Relaxed structures from a DFT study of Mg on Ga's site at the perfect screw dislocation in GaAs (F-43m)

They can include metastable forms and reference structures, such as a clean host or a free molecule. Learned potentials proposed many of the starting structures, and made any amorphous part.

The defect in the dipole's cell (As288Ga287Mg, charge -1), relaxed in r2SCAN:
576
Lattice="21.2493 -19.6576 2.0034 20.655 19.6576 -2.0062 0 0 16.0337" pbc="T T T"
Ga 30.106 10.235 -0.976
As 27.772 9.477 -0.765
Ga 13.841 6.889 -0.673
As 13.845 9.342 -0.742
As 25.468 6.178 -0.566
Ga 16.157 10.18 -0.592
Ga 23.127 10.26 -0.569
As 16.153 12.635 -0.556
Ga 25.43 13.561 -0.596
As 18.513 6.123 -0.502
Ga 20.825 6.963 -0.486
As 20.813 9.419 -0.528
As 23.115 12.718 -0.508
Ga 18.462 13.477 -0.471
Ga 18.543 3.67 -0.357
As 18.438 15.93 -0.324
Ga 20.737 16.785 -0.296
Ga 40.725 0.402 0.025
As 20.662 19.234 -0.033
Ga 5.789 0.486 0.112
Ga 30.091 0.587 0.255
As 25.712 -3.643 0.393
Ga 14.12 -2.953 0.382
As 5.688 2.925 0.384
Ga 35.963 3.605 0.424
Ga 28.028 -2.774 0.484
As 33.66 2.741 0.6
Ga 8.003 3.699 0.62
As 11.851 -3.88 0.692
As 8.009 6.164 0.734
As 30.402 -6.936 0.846
Ga 11.809 -6.295 0.771
Ga 31.285 6.956 0.901
As 10.336 9.403 0.986
As 31.29 9.416 0.978
As 9.458 -6.966 1.117
Ga 10.33 6.943 1.065
Ga 32.708 -6.125 1.207
As 28.934 6.269 1.194
Ga 12.667 10.176 1.212
As 32.683 -3.642 1.308
As 12.727 2.785 1.332
Ga 28.962 3.846 1.268
Ga 26.616 10.283 1.288
As 15.02 6.089 1.377
Ga 24.307 6.995 1.447
As 17.326 9.377 1.428
As 24.297 9.454 1.419
As 26.615 12.745 1.361
Ga 14.979 13.454 1.433
Ga 7.04 -2.765 1.526
Ga 15.033 3.632 1.523
As 21.993 6.155 1.526
Ga 17.335 6.921 1.478
Ga 19.639 10.217 1.477
As 19.627 12.672 1.527
Ga 21.936 13.515 1.521
As 4.739 -3.637 1.583
Ga 35.019 -2.917 1.586
As 26.673 2.899 1.584
As 10.711 -0.566 1.66
As 19.712 2.851 1.683
Ga 22.018 3.697 1.668
As 21.9 15.968 1.679
As 34.871 -0.474 1.903
Ga 12.945 0.37 1.918
Ga 26.617 0.419 1.936
As 17.499 -0.453 2.025
As 24.337 -0.397 1.983
Ga 2.283 0.441 2.002
Ga 19.792 0.403 1.971
Ga 37.198 0.374 2.005
As 6.958 -0.33 2.094
As 20.005 -16.806 2.291
Ga 22.306 -15.951 2.306
As 22.192 -3.693 2.288
Ga 17.569 -2.904 2.275
Ga 24.494 -2.838 2.328
As 22.283 -13.497 2.444
As 19.918 -6.989 2.442
Ga 22.228 -6.145 2.446
As 15.267 -3.75 2.403
As 37.16 2.816 2.381
Ga 4.532 3.733 2.406
Ga 17.62 -12.745 2.489
Ga 24.594 -12.659 2.517
As 17.617 -10.285 2.542
As 24.593 -10.201 2.548
Ga 19.929 -9.445 2.491
Ga 15.278 -6.204 2.538
As 15.307 -13.583 2.587
As 26.913 -6.899 2.611
As 29.275 -3.602 2.636
Ga 10.61 -2.912 2.612
Ga 26.907 -9.353 2.681
As 9.176 3.015 2.722
Ga 32.459 3.657 2.745
Ga 12.964 -9.474 2.757
As 12.967 -7.024 2.772
Ga 29.244 -6.072 2.792
As 32.488 6.121 2.831
Mg 29.986 0.557 2.971
Ga 30.111 10.248 3.036
Ga 9.076 0.61 3.067
As 11.523 6.108 3.138
As 33.919 -7.033 3.201
Ga 8.288 -6.098 3.186
As 30.132 3.059 3.21
Ga 11.525 3.642 3.231
Ga 13.844 6.915 3.338
Ga 27.784 7.012 3.265
As 13.834 9.374 3.268
As 27.781 9.47 3.264
As 8.313 -3.627 3.361
Ga 31.59 -2.878 3.41
As 25.469 6.186 3.445
Ga 16.154 10.189 3.414
Ga 23.123 10.252 3.44
As 16.146 12.645 3.449
Ga 25.426 13.552 3.406
As 18.506 6.112 3.506
Ga 20.819 6.955 3.52
As 20.809 9.412 3.479
As 23.113 12.709 3.498
Ga 18.457 13.484 3.538
As 36.217 -3.75 3.57
Ga 3.544 -2.831 3.646
As 16.219 2.81 3.587
Ga 25.496 3.727 3.567
Ga 38.517 -2.903 3.697
As 23.187 2.888 3.691
Ga 18.531 3.656 3.652
As 18.429 15.939 3.684
Ga 20.729 16.792 3.716
As 38.454 -0.451 3.942
As 3.388 -0.392 3.988
As 20.953 -0.423 3.999
As 27.821 -0.388 3.968
Ga 16.262 0.371 3.969
Ga 23.232 0.437 3.969
Ga 40.746 0.403 3.998
As 20.641 19.241 3.989
As 13.934 -0.482 4.07
Ga 33.898 0.339 4.081
Ga 5.654 0.442 4.074
As 23.479 -16.769 4.286
Ga 18.816 -16.002 4.326
As 18.734 -3.726 4.294
Ga 21.034 -2.872 4.264
Ga 18.759 -6.179 4.441
As 25.658 -3.675 4.399
Ga 14.076 -2.926 4.389
As 5.709 2.909 4.394
As 18.795 -13.545 4.472
As 25.76 -13.472 4.528
Ga 21.106 -12.702 4.457
As 21.097 -10.247 4.498
Ga 23.41 -9.409 4.535
As 16.452 -7.017 4.528
As 23.395 -6.957 4.477
Ga 27.942 -2.791 4.458
As 31.694 -0.579 4.457
Ga 35.974 3.629 4.452
Ga 14.148 -12.75 4.638
Ga 16.457 -9.471 4.563
Ga 25.707 -6.12 4.57
As 33.677 2.775 4.629
Ga 28.074 -12.652 4.7
As 14.148 -10.3 4.711
As 28.075 -10.201 4.708
As 11.742 -3.661 4.679
Ga 7.997 3.835 4.68
Ga 11.757 -6.146 4.773
As 7.987 6.255 4.758
Ga 30.402 -9.42 4.939
As 30.412 -6.969 4.858
Ga 31.279 6.936 4.899
As 10.34 9.41 4.997
As 31.286 9.401 4.983
As 9.449 -6.944 5.135
Ga 10.334 6.955 5.072
Ga 32.77 -6.317 5.213
As 28.953 6.175 5.235
As 32.819 -3.911 5.299
Ga 28.969 3.705 5.299
Ga 12.672 10.168 5.259
Ga 26.603 10.291 5.294
As 12.72 2.735 5.37
As 15.013 6.071 5.382
As 17.324 9.374 5.432
As 24.292 9.449 5.429
As 26.598 12.744 5.373
Ga 7.06 -2.808 5.5
Ga 15.029 3.608 5.539
As 21.987 6.155 5.534
Ga 17.329 6.915 5.486
Ga 24.301 6.991 5.457
Ga 19.639 10.216 5.482
As 19.631 12.674 5.53
Ga 14.987 13.439 5.457
Ga 21.942 13.52 5.526
As 4.746 -3.653 5.583
Ga 35.078 -2.959 5.601
As 26.648 2.914 5.585
Ga 9.04 0.557 5.673
As 19.71 2.85 5.689
Ga 22.016 3.7 5.672
As 21.912 15.976 5.68
As 35.168 -0.509 5.946
Ga 19.777 0.401 5.95
Ga 26.674 0.463 5.886
As 17.494 -0.461 5.973
As 6.832 -0.387 6.025
As 24.384 -0.387 6.012
Ga 2.279 0.441 6.046
Ga 37.399 0.378 6.024
Ga 12.849 0.33 6.133
As 20.005 -16.808 6.293
Ga 22.306 -15.96 6.309
As 22.196 -3.687 6.309
Ga 17.558 -2.909 6.27
Ga 24.499 -2.829 6.347
As 22.284 -13.505 6.45
As 15.259 -3.76 6.385
As 37.197 2.813 6.384
Ga 4.529 3.731 6.388
Ga 17.625 -12.736 6.503
Ga 24.594 -12.664 6.527
Ga 19.932 -9.44 6.504
As 19.921 -6.984 6.457
Ga 15.274 -6.214 6.534
Ga 22.232 -6.142 6.46
As 15.314 -13.568 6.608
As 17.62 -10.278 6.556
As 24.586 -10.211 6.555
As 26.896 -6.935 6.612
As 29.219 -3.665 6.595
Ga 12.958 -9.482 6.732
Ga 26.905 -9.388 6.685
As 12.957 -7.026 6.72
As 9.17 2.87 6.654
Ga 29.219 -6.115 6.789
Ga 10.608 -3.014 6.826
Ga 32.435 3.622 6.764
As 32.456 6.094 6.843
As 31.69 -0.643 6.972
Ga 30.105 10.234 7.042
As 10.694 -0.588 7.083
As 11.508 6.101 7.143
Ga 8.266 -6.106 7.207
Ga 31.569 -3.065 7.187
Ga 11.479 3.64 7.207
Ga 27.771 7.026 7.243
As 33.925 -7.046 7.277
As 30.119 2.86 7.294
Ga 13.842 6.883 7.347
As 13.847 9.334 7.281
As 27.772 9.473 7.26
As 8.27 -3.648 7.401
Ga 16.159 10.174 7.425
Ga 23.125 10.261 7.448
Ga 25.428 13.563 7.421
As 18.511 6.123 7.515
As 25.465 6.181 7.453
Ga 20.823 6.964 7.53
As 20.811 9.42 7.489
As 16.158 12.629 7.463
As 23.114 12.719 7.51
Ga 18.465 13.474 7.547
As 36.228 -3.767 7.608
Ga 3.56 -2.822 7.648
As 16.241 2.816 7.604
Ga 25.491 3.722 7.594
Ga 38.522 -2.91 7.721
As 23.178 2.887 7.698
Ga 18.541 3.67 7.66
As 18.444 15.928 7.695
Ga 20.741 16.785 7.722
Ga 33.834 0.311 7.875
As 38.474 -0.462 8.018
As 3.487 -0.379 8.002
As 20.913 -0.421 8.004
As 27.772 -0.399 7.965
Ga 16.425 0.38 7.973
Ga 23.204 0.436 7.964
Ga 40.747 0.403 8.041
As 20.669 19.234 7.988
As 14.184 -0.503 8.058
Ga 5.789 0.486 8.128
As 23.473 -16.766 8.298
Ga 18.836 -15.989 8.336
As 18.715 -3.722 8.302
Ga 21.017 -2.87 8.272
Ga 29.987 0.549 8.292
Ga 18.746 -6.178 8.45
As 25.694 -3.659 8.407
Ga 14.12 -2.954 8.399
As 5.688 2.925 8.401
Ga 35.977 3.602 8.445
As 18.808 -13.537 8.48
As 25.763 -13.472 8.54
Ga 21.116 -12.696 8.463
As 21.106 -10.242 8.506
Ga 23.418 -9.402 8.545
As 16.435 -7.016 8.539
As 23.407 -6.949 8.487
Ga 28.012 -2.815 8.493
Ga 14.124 -12.753 8.65
Ga 16.441 -9.475 8.574
Ga 25.723 -6.111 8.575
As 33.673 2.726 8.611
Ga 8.003 3.698 8.637
Ga 28.07 -12.632 8.745
As 14.121 -10.287 8.72
As 28.076 -10.185 8.734
As 11.851 -3.881 8.71
Ga 11.809 -6.296 8.789
As 8.009 6.163 8.752
As 30.406 -6.955 8.862
Ga 31.285 6.948 8.913
Ga 30.41 -9.414 8.953
As 10.336 9.399 9.007
As 31.289 9.409 8.995
As 9.458 -6.967 9.135
Ga 10.33 6.94 9.084
Ga 32.724 -6.179 9.224
As 28.94 6.247 9.219
Ga 12.67 10.166 9.237
As 32.72 -3.71 9.311
Ga 28.96 3.818 9.281
Ga 26.613 10.288 9.304
As 12.727 2.785 9.35
As 15.019 6.088 9.398
As 17.326 9.376 9.448
As 24.295 9.455 9.436
As 26.613 12.749 9.378
Ga 7.039 -2.765 9.543
Ga 15.032 3.632 9.542
As 21.99 6.157 9.543
Ga 17.334 6.921 9.497
Ga 24.303 6.997 9.463
Ga 19.639 10.217 9.495
As 19.626 12.672 9.547
Ga 14.984 13.445 9.453
Ga 21.935 13.515 9.54
As 4.738 -3.635 9.6
Ga 35.043 -2.937 9.602
As 26.667 2.902 9.591
As 10.71 -0.566 9.676
As 19.71 2.851 9.701
Ga 22.016 3.7 9.685
As 21.9 15.968 9.699
As 34.931 -0.491 9.92
Ga 12.943 0.37 9.936
Ga 26.621 0.431 9.929
As 17.493 -0.454 10.046
As 24.343 -0.395 10.008
Ga 2.288 0.442 10.021
Ga 19.784 0.403 9.996
Ga 37.242 0.37 10.018
As 6.957 -0.33 10.112
As 20.01 -16.805 10.307
Ga 22.31 -15.95 10.323
As 22.195 -3.691 10.308
Ga 17.566 -2.905 10.295
Ga 24.499 -2.835 10.348
As 15.265 -3.752 10.422
As 37.172 2.812 10.399
Ga 4.534 3.735 10.424
As 22.284 -13.496 10.461
Ga 17.62 -12.746 10.507
Ga 24.594 -12.659 10.535
Ga 19.929 -9.444 10.509
As 19.919 -6.988 10.46
Ga 22.23 -6.143 10.464
As 15.306 -13.588 10.604
As 17.616 -10.286 10.559
As 24.592 -10.202 10.565
As 26.911 -6.904 10.625
Ga 15.276 -6.207 10.557
As 29.27 -3.629 10.629
Ga 10.61 -2.912 10.629
Ga 26.906 -9.357 10.698
As 9.175 3.015 10.74
Ga 32.478 3.631 10.75
Ga 12.962 -9.479 10.774
As 12.966 -7.028 10.79
Ga 29.243 -6.093 10.804
As 32.475 6.1 10.846
Ga 30.048 0.596 10.872
Ga 9.075 0.61 11.085
Ga 30.11 10.248 11.05
As 33.924 -7.044 11.231
Ga 8.287 -6.097 11.203
As 30.132 3.001 11.243
Ga 11.524 3.642 11.25
As 11.523 6.109 11.158
Ga 31.584 -2.924 11.342
Ga 27.78 7.015 11.274
As 13.834 9.376 11.294
As 27.78 9.471 11.276
As 8.313 -3.626 11.378
Ga 13.843 6.916 11.359
Ga 16.154 10.189 11.435
Ga 25.425 13.555 11.422
As 18.505 6.112 11.524
As 25.468 6.186 11.46
Ga 20.818 6.957 11.538
As 20.809 9.413 11.497
Ga 23.122 10.253 11.457
As 16.145 12.644 11.472
As 23.113 12.709 11.516
As 36.224 -3.76 11.593
As 16.218 2.809 11.605
Ga 25.494 3.728 11.581
Ga 18.455 13.484 11.558
Ga 38.522 -2.907 11.715
Ga 3.543 -2.83 11.665
As 23.186 2.888 11.706
Ga 18.531 3.656 11.67
As 18.425 15.939 11.708
Ga 20.725 16.792 11.736
As 27.932 -0.321 11.911
As 38.463 -0.456 11.968
As 3.388 -0.391 12.009
As 20.958 -0.423 12.018
Ga 16.258 0.371 11.988
Ga 23.239 0.438 11.992
Ga 33.913 0.357 12.05
Ga 40.751 0.402 12.02
As 20.638 19.241 12.014
As 13.931 -0.482 12.088
Ga 5.654 0.443 12.093
As 31.692 -0.598 12.229
As 23.481 -16.767 12.304
Ga 18.825 -15.999 12.343
As 18.736 -3.726 12.312
Ga 21.037 -2.872 12.284
As 25.7 -3.632 12.412
Ga 14.075 -2.926 12.406
As 5.71 2.911 12.412
As 18.8 -13.542 12.49
As 25.762 -13.47 12.545
Ga 21.111 -12.695 12.474
As 21.104 -10.238 12.515
As 16.451 -7.022 12.546
As 23.412 -6.938 12.493
Ga 18.759 -6.18 12.458
Ga 28.007 -2.756 12.47
Ga 35.98 3.627 12.468
Ga 16.454 -9.477 12.581
Ga 23.419 -9.395 12.552
Ga 25.729 -6.09 12.584
As 33.68 2.776 12.649
Ga 14.142 -12.765 12.656
Ga 28.075 -12.649 12.718
As 14.143 -10.311 12.727
As 28.077 -10.198 12.725
As 11.741 -3.661 12.695
Ga 7.997 3.837 12.698
Ga 11.756 -6.147 12.789
As 7.988 6.258 12.775
As 30.412 -6.963 12.875
Ga 31.281 6.94 12.916
Ga 30.403 -9.416 12.957
As 10.338 9.418 13.016
As 31.286 9.403 12.996
As 9.449 -6.944 13.15
Ga 10.334 6.96 13.09
Ga 32.764 -6.289 13.224
As 28.955 6.179 13.234
As 32.798 -3.876 13.298
Ga 28.962 3.714 13.334
Ga 12.665 10.19 13.276
Ga 26.602 10.294 13.306
As 12.721 2.735 13.388
As 15.014 6.071 13.4
As 24.293 9.448 13.445
As 26.598 12.746 13.387
Ga 7.06 -2.807 13.517
Ga 17.33 6.916 13.504
Ga 24.301 6.989 13.474
As 17.325 9.374 13.451
Ga 19.639 10.216 13.501
As 19.63 12.674 13.549
Ga 14.978 13.451 13.474
Ga 21.942 13.52 13.544
As 4.745 -3.651 13.6
Ga 35.067 -2.952 13.609
As 26.648 2.923 13.601
Ga 15.03 3.608 13.557
As 21.988 6.156 13.55
Ga 9.04 0.558 13.69
As 19.712 2.85 13.705
Ga 22.018 3.701 13.689
As 21.912 15.976 13.698
Ga 26.754 0.48 13.904
As 17.495 -0.461 13.989
As 35.129 -0.505 13.954
As 6.833 -0.386 14.042
As 24.439 -0.375 14.008
Ga 19.778 0.4 13.966
Ga 37.37 0.372 14.033
Ga 2.276 0.441 14.067
Ga 12.848 0.33 14.151
As 20.007 -16.807 14.311
Ga 22.308 -15.957 14.326
As 22.214 -3.679 14.323
Ga 17.559 -2.908 14.286
As 15.259 -3.76 14.401
Ga 24.52 -2.816 14.364
As 37.192 2.809 14.402
Ga 4.529 3.733 14.405
As 22.286 -13.502 14.467
Ga 17.626 -12.735 14.519
Ga 24.597 -12.658 14.543
Ga 19.935 -9.436 14.521
As 19.928 -6.98 14.473
Ga 22.24 -6.134 14.476
As 15.314 -13.57 14.625
As 17.622 -10.276 14.573
As 24.59 -10.204 14.572
As 26.902 -6.92 14.628
Ga 15.274 -6.214 14.55
As 29.227 -3.638 14.615
Ga 12.958 -9.481 14.747
Ga 26.908 -9.377 14.7
As 12.957 -7.026 14.735
As 9.17 2.871 14.671
Ga 29.223 -6.094 14.804
Ga 10.608 -3.013 14.842
As 31.633 -0.558 14.837
Ga 32.425 3.646 14.79
As 32.461 6.113 14.86
As 10.694 -0.588 15.101
Ga 8.267 -6.106 15.223
Ga 31.565 -2.972 15.179
Ga 11.48 3.642 15.224
As 11.508 6.103 15.159
As 33.91 -7.016 15.296
As 30.116 2.896 15.302
Ga 27.77 7.032 15.251
As 8.27 -3.648 15.417
As 36.209 -3.756 15.627
As 16.243 2.816 15.62
Ga 25.495 3.718 15.622
Ga 38.507 -2.906 15.739
Ga 3.559 -2.822 15.666
As 23.18 2.888 15.713
Ga 33.756 0.329 15.871
As 38.445 -0.459 16.037
As 3.487 -0.379 16.02
As 20.929 -0.419 16.009
As 27.824 -0.35 16.005
Ga 16.426 0.38 15.988
Ga 23.227 0.436 15.962
As 14.185 -0.503 16.074
As 23.473 -16.765 16.316
As 18.72 -3.72 16.315
Ga 21.023 -2.867 16.284
Ga 18.832 -15.99 16.352
As 18.807 -13.537 16.496
Ga 21.116 -12.694 16.479
As 21.108 -10.239 16.523
As 23.414 -6.942 16.503
Ga 18.749 -6.175 16.464
As 25.764 -13.469 16.556
Ga 16.444 -9.47 16.59
Ga 23.421 -9.397 16.562
As 16.438 -7.013 16.554
Ga 25.73 -6.097 16.594
Ga 14.128 -12.745 16.668
As 14.124 -10.28 16.736
As 28.077 -10.178 16.75
Ga 28.071 -12.626 16.761
Ga 30.409 -9.4 16.969
